Relaxed structures from a DFT study of one Ar atom in organosilicate glass (SiCOH) with two methyl groups to three Si (modelled as Si27C18O45H54)

They can include metastable forms, forms that only their symmetry keeps from distorting, and reference structures, such as a clean host or a free molecule. Many lattices were held, and may come from another functional. Learned potentials proposed many of the starting structures, and made any amorphous part.

A cell of the film with one added Ar (1 Ar, 18 C, 54 H, 45 O and 27 Si atoms), relaxed in r2SCAN+rVV10:
145
Lattice="12.2926 -0.1886 -0.4651 -0.1906 12.2777 -0.1508 -0.4662 -0.141 12.1896" pbc="T T T"
C 3.076 7.032 -0.183
O 5.141 8.946 -0.165
O 11.068 10.462 -0.241
O 10.463 2.603 0.009
Si 2.152 11.345 -0.024
Si 5.01 0.527 0.052
H 9.012 5.229 0.086
H 2.071 6.801 0.184
O 0.785 2.476 0.288
H 3.763 6.297 0.25
Si 3.605 8.72 0.301
H 8.738 12.115 0.337
H 10.752 5.313 0.356
O 3.548 0.059 0.567
O 5.426 3.657 0.615
Si 11.793 2.086 0.794
O 7.937 2.742 0.761
C 9.782 5.593 0.776
Si 9.625 7.401 0.951
O 7.122 10.236 0.983
Si 11.838 11.222 0.954
O 11.627 0.499 1.109
O 1.142 11.228 1.228
O 5.856 1.162 1.29
Si 6.464 2.682 1.412
O 8.114 7.816 1.419
H 9.652 5.063 1.721
O 3.465 8.967 1.891
O 10.659 8.033 2.066
Si 7.64 9.207 2.12
C 12.03 3 2.373
O 11.442 10.569 2.378
H -0.133 4.263 2.672
H 7.41 0.12 2.931
H 1.878 6.437 2.902
H 0.747 7.803 2.897
O 8.942 9.842 2.859
H 2.541 0.496 3.043
H 11.167 2.864 3.034
O 6.558 3.124 2.95
Si 10.508 9.387 2.983
H 3.532 3.448 3.093
O 6.469 8.963 3.181
H 0.626 2.817 3.361
C 1.617 7.376 3.403
Si 3.068 8.505 3.395
H 4.138 5.046 3.57
H 9.023 4.505 3.788
C 4.015 4.01 3.901
C 7.637 0.199 3.998
O 4.332 7.681 4.015
C 2.327 0.381 4.109
H 8.269 1.082 4.149
H 8.026 11.598 4.135
H 1.261 0.16 4.226
Si 5.654 3.279 4.311
O 2.773 9.844 4.264
O 6.741 6.638 4.366
H 1.324 7.126 4.429
Si 5.884 8.018 4.369
O 4.758 11.577 4.378
H 9.721 5.992 4.453
H 2.543 1.33 4.612
C 9.124 5.107 4.697
C 10.988 9.112 4.733
Si 3.177 11.352 4.725
H 3.344 4.009 4.766
Si 6.12 0.321 5.02
O 5.483 1.823 5.001
H 10.413 8.303 5.194
O 6.509 4.206 5.335
Si 7.447 5.533 5.33
H -0.239 9.061 5.275
H 10.807 10.024 5.312
H 9.681 4.512 5.429
C 5.962 8.868 5.985
H 5.338 9.764 5.954
H 6.978 9.173 6.244
O 2.986 11.448 6.335
O 6.525 -0.037 6.554
H 8.454 2.219 6.641
Ar 0.336 3.233 6.698
H 4.475 5.246 6.692
O 7.512 6.127 6.832
H 5.597 8.223 6.79
H 11.912 0.304 7.261
H 3.578 3.872 7.362
C 8.878 2.249 7.65
C 4.07 4.819 7.612
H 9.513 3.139 7.721
H 3.259 8.679 7.718
H 9.516 1.369 7.775
Si 3.189 11.117 7.905
H 3.307 5.503 8
H 1.601 9.243 7.964
Si 6.223 11.841 7.955
H -0.49 11.117 8.199
C 2.643 9.396 8.271
O 7.315 10.69 8.286
O 4.751 11.293 8.311
O 6.43 3.401 8.441
H 9.961 5.887 8.438
Si 7.587 6.478 8.415
C -0.517 12.173 8.49
O 7.602 8.092 8.561
H 11.044 -0.142 8.746
O 2.529 -0.062 8.898
Si 7.517 2.291 8.895
Si 5.376 4.552 8.879
O 6.767 0.853 9.01
C 9.123 5.764 9.135
O 6.231 5.921 9.134
H 11.42 7.705 9.319
H 2.719 9.171 9.339
Si 7.703 9.509 9.31
H 9.015 4.7 9.355
Si 1.151 0.329 9.649
H 0.633 4.927 9.724
H 11.418 3.967 9.788
O 9.23 9.753 9.79
O 1.187 1.915 9.998
H 0.009 9.418 10.013
H 9.385 6.261 10.072
C 11.729 8.451 10.058
O 4.658 4.106 10.264
O 8.088 2.674 10.379
C 0.125 4.464 10.577
O 6.715 9.516 10.581
H 2.62 6.751 10.921
Si 10.248 9.139 10.899
O 0.873 11.781 10.901
H 9.193 -0.2 11.07
O 4.384 1.578 11.14
H 7.441 -0.101 11.238
Si 1.06 3.007 11.199
H 0.111 8.152 11.232
H 0.001 5.23 11.349
Si 4.129 3.17 11.445
O 5.106 11.382 11.474
C 8.386 0.182 11.702
O 2.557 3.435 11.682
O 9.467 7.959 11.703
Si 8.483 2.001 11.814
O 2.25 9.743 11.764
Si 5.789 9.949 11.81

A cell of the film with one added Ar (1 Ar, 18 C, 54 H, 45 O and 27 Si atoms), relaxed in r2SCAN+rVV10:
145
Lattice="12.2926 -0.1886 -0.4651 -0.1906 12.2777 -0.1508 -0.4662 -0.141 12.1896" pbc="T T T"
O 11.084 10.443 -0.256
O 5.149 8.96 -0.167
O 10.497 2.57 -0.049
Si 2.162 11.359 -0.04
Si 5.029 0.534 0.056
H 8.96 5.227 0.052
H 2.084 6.808 0.15
H 3.778 6.311 0.208
O 0.823 2.419 0.335
H 10.699 5.265 0.338
Si 3.609 8.733 0.287
H 8.767 12.067 0.277
O 3.563 0.065 0.558
O 5.513 3.663 0.625
C 9.733 5.572 0.748
Si 11.793 2.054 0.795
O 7.997 2.684 0.78
Si 9.617 7.382 0.926
Si 11.844 11.202 0.945
O 7.124 10.247 0.996
O 11.604 0.473 1.125
O 1.149 11.244 1.209
O 5.872 1.156 1.302
Si 6.52 2.659 1.425
O 8.109 7.82 1.388
H 9.581 5.045 1.693
O 3.463 8.974 1.877
O 10.653 7.993 2.051
Si 7.648 9.2 2.115
H 12.107 4.063 2.191
C 11.977 2.99 2.368
O 11.465 10.521 2.359
H 1.894 6.427 2.843
H 0.754 7.785 2.856
O 8.959 9.819 2.853
H 7.434 0.089 2.95
H 2.558 0.478 3.022
H 11.093 2.86 3.002
O 6.62 3.097 2.964
Si 10.521 9.348 2.969
H 3.567 3.404 3.067
O 6.485 8.945 3.184
H 0.556 2.817 3.388
C 1.623 7.355 3.361
Si 3.068 8.491 3.376
H 4.192 5.012 3.484
H 9.053 4.527 3.822
C 4.055 3.99 3.855
C 7.646 0.156 4.021
O 4.335 7.666 3.987
C 2.33 0.359 4.084
H 1.263 0.135 4.187
H 8.29 1.026 4.189
H 8.017 11.543 4.16
Si 5.682 3.257 4.303
O 2.769 9.821 4.258
O 6.737 6.618 4.369
H 1.324 7.082 4.378
Si 5.882 8 4.363
O 4.757 11.555 4.374
H 9.729 6.006 4.525
H 2.537 1.308 4.593
H 3.382 4.031 4.717
C 9.131 5.115 4.742
C 11.012 9.075 4.717
Si 3.173 11.332 4.711
Si 6.119 0.294 5.024
O 5.495 1.802 4.991
H 10.434 8.274 5.19
O 6.515 4.186 5.343
Si 7.439 5.524 5.346
H -0.216 9.016 5.252
H 10.843 9.993 5.289
H 9.673 4.51 5.477
C 5.941 8.846 5.983
H 5.313 9.738 5.952
H 6.953 9.154 6.253
O 2.975 11.435 6.32
O 6.504 -0.055 6.564
H 8.347 2.268 6.632
H 4.497 5.255 6.71
O 7.47 6.12 6.848
H 5.572 8.194 6.78
Ar 0.238 6.303 7.126
H 11.925 0.491 7.299
H 3.498 3.977 7.429
C 8.797 2.21 7.629
C 4.064 4.889 7.645
H 9.36 1.273 7.69
H 9.505 3.038 7.73
H 3.183 8.674 7.737
H 11.734 11.094 7.727
H 1.533 9.277 7.94
Si 3.163 11.114 7.893
H 3.361 5.645 8.015
Si 6.194 11.821 7.963
C 2.571 9.411 8.268
O 7.302 10.686 8.299
O 4.728 11.249 8.306
H 9.957 5.869 8.399
Si 7.585 6.472 8.428
O 6.377 3.393 8.471
O 7.603 8.086 8.567
C -0.33 0.053 8.66
H 11.062 0.055 8.789
O 2.529 -0.031 8.868
Si 7.464 2.275 8.902
Si 5.357 4.573 8.914
O 6.707 0.84 9.022
C 9.133 5.747 9.111
O 6.246 5.916 9.179
H 9.021 4.682 9.325
H 11.427 7.703 9.285
H 2.619 9.195 9.339
Si 7.707 9.503 9.316
Si 1.18 0.39 9.655
O 9.239 9.744 9.778
H 11.474 3.986 9.878
H 0.689 5.01 9.917
O 1.279 1.964 10.049
H 9.418 6.234 10.047
C 11.737 8.447 10.025
H 0.005 9.422 9.978
O 4.619 4.14 10.293
O 8.062 2.655 10.377
O 6.735 9.511 10.598
C 0.164 4.481 10.718
H 2.631 6.783 10.888
Si 10.26 9.124 10.88
O 0.893 11.799 10.88
H 9.222 -0.219 11.012
H 7.47 -0.123 11.181
O 4.409 1.598 11.157
H 0.132 8.15 11.189
Si 1.112 3.01 11.286
Si 4.16 3.186 11.49
H -0.002 5.191 11.534
O 5.126 11.393 11.47
C 8.414 0.151 11.65
O 9.485 7.939 11.683
O 2.256 9.756 11.749
Si 8.508 1.968 11.791
O 2.597 3.434 11.81
Si 5.801 9.958 11.816
C 2.621 6.908 11.975

A cell of the film with one added Ar (1 Ar, 18 C, 54 H, 45 O and 27 Si atoms), relaxed in r2SCAN+rVV10:
145
Lattice="12.2926 -0.1886 -0.4651 -0.1906 12.2777 -0.1508 -0.4662 -0.141 12.1896" pbc="T T T"
C 3.075 7.05 -0.186
O 5.143 8.96 -0.158
O 11.075 10.464 -0.245
O 10.48 2.593 -0.017
H 9.01 5.235 0.043
Si 2.154 11.361 -0.027
Si 5.018 0.539 0.057
H 3.762 6.312 0.244
H 2.071 6.819 0.182
O 0.805 2.456 0.309
H 10.747 5.305 0.333
Si 3.605 8.736 0.302
H 8.754 12.1 0.32
O 3.553 0.072 0.565
O 5.47 3.669 0.622
C 9.774 5.588 0.744
Si 11.796 2.08 0.796
O 7.967 2.722 0.777
Si 9.627 7.396 0.929
O 7.134 10.241 0.981
Si 11.839 11.222 0.954
O 11.618 0.497 1.124
O 1.144 11.244 1.225
O 5.862 1.168 1.3
Si 6.49 2.679 1.422
O 8.117 7.815 1.399
H 9.63 5.052 1.684
O 3.46 8.979 1.893
O 10.664 8.019 2.047
Si 7.647 9.201 2.112
C 12.011 3.013 2.368
O 11.449 10.554 2.372
H -0.147 4.273 2.654
H 7.402 0.093 2.941
H 1.895 6.429 2.874
H 0.75 7.782 2.889
O 8.951 9.825 2.858
H 2.542 0.493 3.046
H 11.137 2.889 3.018
O 6.582 3.119 2.962
Si 10.516 9.367 2.973
H 3.534 3.414 3.077
O 6.473 8.954 3.169
H 0.597 2.835 3.374
C 1.625 7.358 3.389
Si 3.066 8.5 3.394
H 4.146 5.023 3.51
H 8.999 4.536 3.764
C 4.018 3.996 3.87
C 7.625 0.171 4.008
O 4.334 7.681 4.01
C 2.314 0.368 4.107
H 8.003 11.563 4.15
H 1.247 0.14 4.207
H 8.269 1.045 4.16
Si 5.653 3.273 4.307
O 2.761 9.832 4.272
O 6.742 6.634 4.363
H 1.335 7.088 4.41
Si 5.887 8.016 4.362
O 4.744 11.569 4.387
H 9.745 5.951 4.53
H 2.516 1.316 4.62
H 3.345 4.022 4.733
C 9.106 5.08 4.709
C 11.005 9.079 4.719
Si 3.162 11.342 4.729
Si 6.107 0.311 5.025
O 5.478 1.817 4.995
H 10.443 8.256 5.171
O 6.485 4.207 5.342
Si 7.433 5.528 5.334
H -0.219 9.043 5.255
H 10.812 9.982 5.308
H 9.62 4.418 5.415
H 5.349 9.767 5.946
C 5.971 8.87 5.976
H 6.989 9.173 6.231
O 2.968 11.441 6.338
Ar 0.421 4.457 6.506
O 6.507 -0.033 6.563
H 8.395 2.226 6.642
H 4.485 5.265 6.706
O 7.495 6.128 6.835
H 5.608 8.226 6.782
H 11.917 0.453 7.299
H 3.552 3.923 7.395
C 8.836 2.218 7.644
C 4.072 4.858 7.633
H 9.434 1.306 7.741
H 9.511 3.076 7.724
H 3.228 8.675 7.727
H 11.792 11.042 7.68
Si 3.175 11.111 7.908
H 3.332 5.567 8.019
H 1.573 9.248 7.97
Si 6.207 11.833 7.961
C 2.614 9.396 8.278
O 7.309 10.69 8.284
O 4.74 11.268 8.309
H 9.97 5.881 8.395
Si 7.596 6.478 8.417
O 6.406 3.394 8.456
C -0.321 -0.008 8.644
O 7.611 8.091 8.565
H 11.057 -0.062 8.767
O 2.534 -0.052 8.899
Si 7.49 2.28 8.904
Si 5.375 4.565 8.897
O 6.735 0.845 9.024
C 9.145 5.758 9.107
O 6.254 5.917 9.158
H 9.035 4.692 9.321
H 11.424 7.726 9.294
H 2.688 9.172 9.346
Si 7.704 9.511 9.31
Si 1.169 0.365 9.658
H 11.443 3.977 9.836
H 0.654 4.967 9.805
O 9.23 9.765 9.787
O 1.242 1.947 10.024
H 9.426 6.247 10.042
C 11.732 8.47 10.036
H 0.002 9.445 9.992
O 4.645 4.13 10.28
O 8.074 2.666 10.383
C 0.144 4.477 10.641
O 6.714 9.519 10.579
H 2.616 6.772 10.917
Si 10.253 9.146 10.888
O 0.876 11.798 10.898
H 9.205 -0.205 11.052
H 7.454 -0.108 11.223
O 4.397 1.596 11.152
Si 1.089 3.018 11.241
H 0.124 8.173 11.202
H 0.003 5.223 11.43
Si 4.146 3.187 11.469
O 5.114 11.394 11.479
C 8.399 0.172 11.688
O 2.578 3.447 11.747
O 9.476 7.959 11.685
Si 8.495 1.991 11.809
O 2.252 9.759 11.764
Si 5.794 9.958 11.812

A cell of the film with one added Ar (1 Ar, 18 C, 54 H, 45 O and 27 Si atoms), relaxed in r2SCAN+rVV10:
145
Lattice="12.2926 -0.1886 -0.4651 -0.1906 12.2777 -0.1508 -0.4662 -0.141 12.1896" pbc="T T T"
C 3.062 7.046 -0.179
O 5.137 8.948 -0.16
O 11.072 10.488 -0.243
O 10.491 2.574 -0.033
H 8.986 5.236 0.044
Si 2.159 11.359 -0.005
Si 5.022 0.53 0.061
H 3.75 6.303 0.24
H 2.06 6.817 0.197
O 0.817 2.422 0.311
H 10.732 5.302 0.282
Si 3.601 8.728 0.311
H 8.755 12.091 0.313
O 3.565 0.063 0.588
O 5.489 3.662 0.611
C 9.772 5.583 0.724
Si 11.803 2.079 0.798
O 7.986 2.717 0.786
Si 9.628 7.389 0.93
O 7.131 10.224 0.977
Si 11.838 11.226 0.969
O 11.621 0.504 1.171
O 1.143 11.246 1.242
O 5.878 1.162 1.293
Si 6.503 2.674 1.42
O 8.116 7.8 1.402
H 9.656 5.039 1.663
O 3.466 8.97 1.902
O 10.66 8 2.059
Si 7.644 9.187 2.111
C 12.022 3.081 2.324
O 11.449 10.534 2.375
H -0.049 4.313 2.541
H 7.318 0.007 2.904
H 11.12 3.071 2.944
H 1.902 6.419 2.86
H 0.749 7.766 2.885
O 8.948 9.816 2.855
H 2.604 0.509 3.044
O 6.587 3.115 2.96
Si 10.511 9.353 2.979
H 3.542 3.415 3.07
O 6.471 8.938 3.17
H 0.56 2.882 3.389
C 1.625 7.342 3.383
Si 3.061 8.491 3.4
H 4.163 5.021 3.501
H 8.978 4.523 3.749
C 4.028 3.996 3.863
C 7.585 0.151 3.954
H 8.197 1.056 4.025
O 4.329 7.678 4.025
H 1.257 0.122 4.13
C 2.323 0.363 4.09
H 8.008 11.582 4.118
Si 5.657 3.264 4.304
O 2.742 9.821 4.275
O 6.731 6.621 4.376
H 1.334 7.061 4.401
Si 5.884 8.008 4.369
O 4.731 11.547 4.413
H 9.72 5.96 4.475
H 2.488 1.302 4.63
H 3.352 4.028 4.724
C 9.103 5.081 4.684
C 10.989 9.067 4.727
Si 3.144 11.33 4.735
Ar 10.983 0.732 4.759
Si 6.101 0.298 5.015
O 5.471 1.804 4.983
H 10.406 8.261 5.182
O 6.492 4.19 5.345
Si 7.436 5.515 5.337
H -0.24 9.005 5.269
H 10.815 9.977 5.309
H 9.647 4.438 5.384
C 5.977 8.865 5.98
H 5.352 9.76 5.954
H 6.995 9.172 6.228
O 2.926 11.431 6.341
O 6.537 -0.033 6.547
H 8.435 2.12 6.656
H 4.5 5.27 6.702
O 7.512 6.107 6.841
H 5.621 8.222 6.79
H 11.854 0.48 7.384
H 3.552 3.934 7.381
C 4.079 4.863 7.625
C 8.856 2.237 7.66
H 9.446 3.159 7.673
H 3.243 8.676 7.72
H 9.535 1.399 7.84
Si 3.172 11.11 7.907
Si 6.217 11.835 7.945
H 3.343 5.578 8.01
H 1.592 9.23 8.024
H -0.488 11.238 8.136
C 2.642 9.389 8.294
O 7.303 10.68 8.28
O 4.741 11.288 8.279
H 9.974 5.856 8.425
Si 7.601 6.468 8.422
O 6.406 3.39 8.453
O 7.618 8.083 8.562
C -0.332 -0.021 8.69
H 11.062 -0.139 8.848
O 2.531 -0.061 8.909
Si 7.497 2.282 8.903
Si 5.374 4.56 8.893
O 6.75 0.842 9.012
C 9.143 5.755 9.133
O 6.254 5.911 9.159
H 11.422 7.748 9.3
Si 7.7 9.504 9.308
H 9.027 4.696 9.376
H 2.757 9.164 9.358
Si 1.172 0.36 9.676
H 0.634 4.943 9.814
O 9.221 9.768 9.794
H 11.432 3.969 9.895
O 1.252 1.944 10.028
C 11.731 8.489 10.044
H 0.002 9.465 10.003
H 9.421 6.268 10.057
O 4.637 4.117 10.271
O 8.068 2.666 10.387
O 6.704 9.505 10.573
C 0.144 4.465 10.669
H 2.592 6.774 10.924
Si 10.25 9.162 10.897
O 0.888 11.804 10.921
H 9.19 -0.212 11.037
H 7.441 -0.11 11.227
O 4.393 1.584 11.153
H 0.121 8.188 11.21
Si 1.097 3.005 11.253
Si 4.15 3.177 11.468
H 0.032 5.22 11.453
O 5.112 11.382 11.477
C 8.392 0.166 11.683
O 9.48 7.974 11.699
Si 8.499 1.983 11.807
O 2.584 3.438 11.762
O 2.248 9.756 11.78
Si 5.789 9.944 11.809

A cell of the film with one added Ar (1 Ar, 18 C, 54 H, 45 O and 27 Si atoms), relaxed in r2SCAN+rVV10:
145
Lattice="12.2926 -0.1886 -0.4651 -0.1906 12.2777 -0.1508 -0.4662 -0.141 12.1896" pbc="T T T"
O 9.949 8.096 -0.398
O 10.981 10.515 -0.25
O 10.458 2.615 -0.132
Si 6.271 10.069 -0.15
Si 2.235 11.398 -0.13
Si 5.08 0.519 0.144
O 0.755 2.349 0.097
Si 3.567 8.633 0.166
H 8.77 12.079 0.241
H 9.009 5.235 0.317
H 10.769 5.323 0.367
O 5.123 9.067 0.369
O 3.606 0.059 0.62
Si 11.79 2.102 0.658
O 5.521 3.655 0.67
O 8.006 2.701 0.803
C 9.858 5.609 0.9
Si 11.835 11.282 0.88
O 1.11 11.336 1.011
O 11.577 0.548 1.087
Si 9.719 7.419 1.065
O 7.297 10.267 1.09
O 5.905 1.161 1.39
Si 6.542 2.671 1.478
O 8.232 7.842 1.602
O 2.908 8.295 1.603
H 9.846 5.094 1.863
O 10.805 8.068 2.121
C 12.132 3.107 2.161
Si 7.801 9.265 2.263
O 11.59 10.614 2.328
H 0.049 4.341 2.382
H 2.606 0.576 2.933
H 11.284 3.086 2.854
O 6.651 3.113 3.016
Si 10.694 9.445 3.011
O 9.127 9.903 2.95
H 7.576 0.109 3.057
H 0.713 2.888 3.147
H 3.586 3.294 3.07
Si 3.011 8.319 3.226
O 6.658 9.078 3.366
H 4.157 4.925 3.465
H 0.689 7.52 3.538
H 1.875 6.211 3.639
O 4.444 7.676 3.65
H 9.008 4.508 3.84
O 2.898 9.851 3.758
C 4.042 3.907 3.856
C 1.68 7.253 3.915
C 2.381 0.361 3.981
H 1.316 0.121 4.066
C 7.735 0.177 4.137
H 8.346 1.065 4.334
Si 5.688 3.243 4.342
Si 5.878 8.019 4.325
O 4.817 11.577 4.273
H 8.115 11.579 4.299
O 6.756 6.652 4.373
Si 3.228 11.269 4.479
H 2.581 1.261 4.574
H 9.722 5.965 4.558
H 3.352 3.94 4.705
C 11.248 9.23 4.747
C 9.1 5.088 4.765
H 1.666 7.307 5.009
Si 6.15 0.272 5.054
O 5.553 1.794 5.057
H 10.73 8.403 5.242
H 0.033 9.237 5.266
H 11.034 10.147 5.308
O 6.458 4.23 5.373
Si 7.418 5.544 5.36
H 9.621 4.465 5.5
C 5.652 8.717 6.005
H 5.005 9.597 5.977
O 2.953 11.121 6.076
H 6.607 9.014 6.445
O 6.426 -0.167 6.597
H 8.259 2.275 6.639
H 4.284 5.127 6.721
H 5.199 7.978 6.675
O 7.463 6.142 6.861
Ar -0.01 6.237 7.228
H 3.362 3.818 7.49
H 11.541 0.671 7.553
C 8.692 2.136 7.635
H 9.183 1.159 7.658
C 3.893 4.759 7.675
Si 2.962 11.097 7.692
H 9.458 2.905 7.783
H 3.013 8.663 7.903
H 1.348 9.262 7.862
Si 5.992 11.805 8.007
H 3.169 5.489 8.055
H 11.288 11.316 8.087
C 2.35 9.458 8.262
O 4.465 11.356 8.261
O 2.205 0.037 8.371
O 6.303 3.389 8.427
Si 7.462 6.461 8.449
C 11.712 0.085 8.461
O 6.997 10.631 8.483
H 9.847 5.965 8.597
O 7.446 8.07 8.616
Si 7.35 2.248 8.895
Si 5.244 4.521 8.897
O 6.543 0.842 9.023
O 6.078 5.905 9.112
H 11.002 0.427 9.223
C 8.974 5.751 9.223
H 8.903 4.668 9.35
H 11.332 7.781 9.301
H 2.301 9.395 9.353
Si 7.49 9.442 9.445
Si 1.15 0.483 9.516
H 11.587 4.147 9.844
O 1.426 2.041 9.908
H 0.854 5.055 9.857
H -0.185 9.557 9.934
O 9.019 9.729 9.893
C 11.611 8.562 10.016
H 9.152 6.185 10.21
O 4.601 4.081 10.32
O 7.94 2.649 10.369
H 3.693 7.234 10.357
C 0.307 4.557 10.664
O 1.174 11.839 10.687
H 1.99 6.966 10.774
O 6.542 9.312 10.75
Si 10.137 9.165 10.928
H 9.19 -0.177 10.966
H 7.443 -0.118 11.166
O 4.468 1.56 11.219
Si 1.167 3.019 11.188
C 2.995 7.08 11.188
H 0.051 8.328 11.176
Si 4.178 3.143 11.539
H 0.225 5.263 11.498
C 8.389 0.172 11.623
O 5.188 11.364 11.598
H 3.271 6.143 11.679
O 2.321 9.779 11.729
Si 8.462 1.988 11.769
O 2.611 3.366 11.864

A cell of the film with one added Ar (1 Ar, 18 C, 54 H, 45 O and 27 Si atoms), relaxed in r2SCAN+rVV10:
145
Lattice="12.2926 -0.1886 -0.4651 -0.1906 12.2777 -0.1508 -0.4662 -0.141 12.1896" pbc="T T T"
O 9.926 8.102 -0.408
O 10.974 10.525 -0.307
O 10.437 2.622 -0.159
Si 2.287 11.378 -0.177
O 0.72 2.337 -0.033
Si 6.319 10.031 -0.015
Si 5.125 0.478 0.21
Si 3.598 8.622 0.161
H 8.755 12.063 0.246
H 9.051 5.226 0.315
H 10.811 5.322 0.312
O 5.126 9.077 0.498
O 3.645 0.003 0.648
Si 11.797 2.11 0.579
O 5.509 3.62 0.733
O 7.998 2.683 0.811
Si 11.849 11.293 0.803
C 9.916 5.6 0.874
O 1.116 11.326 0.913
O 11.597 0.559 1.019
Si 9.774 7.409 1.058
O 7.346 10.214 1.228
O 5.919 1.135 1.467
Si 6.553 2.647 1.526
O 2.839 8.265 1.546
O 8.314 7.804 1.686
H 9.936 5.079 1.833
O 10.912 8.062 2.055
H 0.152 4.35 2.253
O 11.625 10.639 2.256
Si 7.904 9.216 2.386
C -0.082 3.315 2.52
H 11.385 3.143 2.773
H 2.65 0.539 2.876
H 0.795 2.89 3.022
Si 10.838 9.42 2.977
O 9.256 9.832 3.047
H 7.603 0.091 3.096
O 6.693 3.082 3.064
H 3.631 3.258 3.136
Si 3.033 8.283 3.163
H 4.22 4.878 3.545
H 0.773 7.355 3.537
O 4.519 7.708 3.482
O 6.81 9.026 3.541
H 2.037 6.121 3.619
O 2.888 9.808 3.711
C 2.409 0.327 3.921
C 4.094 3.858 3.927
H 9.089 4.562 3.938
C 1.784 7.15 3.899
H 1.341 0.099 3.993
C 7.758 0.102 4.179
Si 5.871 7.961 4.339
O 4.829 11.509 4.261
H 8.131 11.486 4.3
H 8.375 0.973 4.425
Si 5.737 3.177 4.4
O 6.676 6.551 4.408
Si 3.231 11.224 4.434
H 2.61 1.225 4.517
H 9.67 6.081 4.646
C 11.636 9.201 4.616
H 3.405 3.888 4.777
C 9.118 5.159 4.856
H 0.422 9.28 4.934
H 1.779 7.203 4.993
Si 6.163 0.182 5.079
O 5.591 1.715 5.088
H 11.27 8.335 5.173
H 11.481 10.097 5.225
O 6.522 4.139 5.443
Si 7.4 5.508 5.419
H 9.673 4.592 5.61
C 5.452 8.567 6.02
H 4.816 9.453 5.971
O 2.926 11.076 6.024
Ar 8.974 9.771 6.425
O 6.21 11.988 6.471
H 8.232 2.214 6.644
H 4.91 7.786 6.568
H 6.339 8.816 6.604
H 4.297 5.111 6.777
O 7.388 6.138 6.907
C 8.658 2.056 7.641
H 3.31 3.867 7.572
Si 2.878 11.087 7.638
H 11.445 0.674 7.658
H 9.115 1.062 7.662
C 3.893 4.78 7.738
H 9.448 2.798 7.793
H 1.316 9.202 7.767
H 2.996 8.668 7.933
Si 5.906 11.762 8.038
H 3.213 5.555 8.11
O 2.081 0.023 8.247
C 2.282 9.447 8.224
O 4.353 11.392 8.257
H 11.174 11.37 8.298
O 6.277 3.349 8.419
H 9.842 5.967 8.535
Si 7.442 6.432 8.498
C 11.663 0.138 8.588
O 6.83 10.566 8.603
O 7.374 8.034 8.692
Si 7.314 2.202 8.895
Si 5.245 4.481 8.945
O 6.489 0.809 9.023
C 8.999 5.738 9.197
O 6.103 5.838 9.208
H 8.939 4.652 9.309
H 11.306 7.757 9.276
H 2.171 9.414 9.311
H 11.031 0.563 9.376
Si 1.15 0.497 9.485
Si 7.428 9.4 9.527
O 1.489 2.054 9.84
H 11.65 4.194 9.82
H 0.917 5.053 9.771
H -0.236 9.547 9.87
O 8.977 9.72 9.877
C 11.58 8.555 9.974
H 9.218 6.155 10.183
O 7.898 2.618 10.367
O 4.617 4.016 10.363
H 3.828 7.267 10.353
C 0.387 4.581 10.604
O 1.301 11.853 10.627
H 2.134 6.911 10.745
O 6.577 9.239 10.893
Si 10.112 9.161 10.898
H 9.208 -0.184 10.987
H 7.456 -0.144 11.149
Si 1.202 3.016 11.127
H 0.036 8.346 11.132
C 3.126 7.076 11.173
O 4.517 1.513 11.279
H 0.35 5.299 11.431
C 8.388 0.156 11.626
Si 4.193 3.091 11.589
H 3.445 6.155 11.67
O 2.37 9.758 11.679
O 5.27 11.331 11.701
Si 8.443 1.974 11.766
O 2.618 3.305 11.883
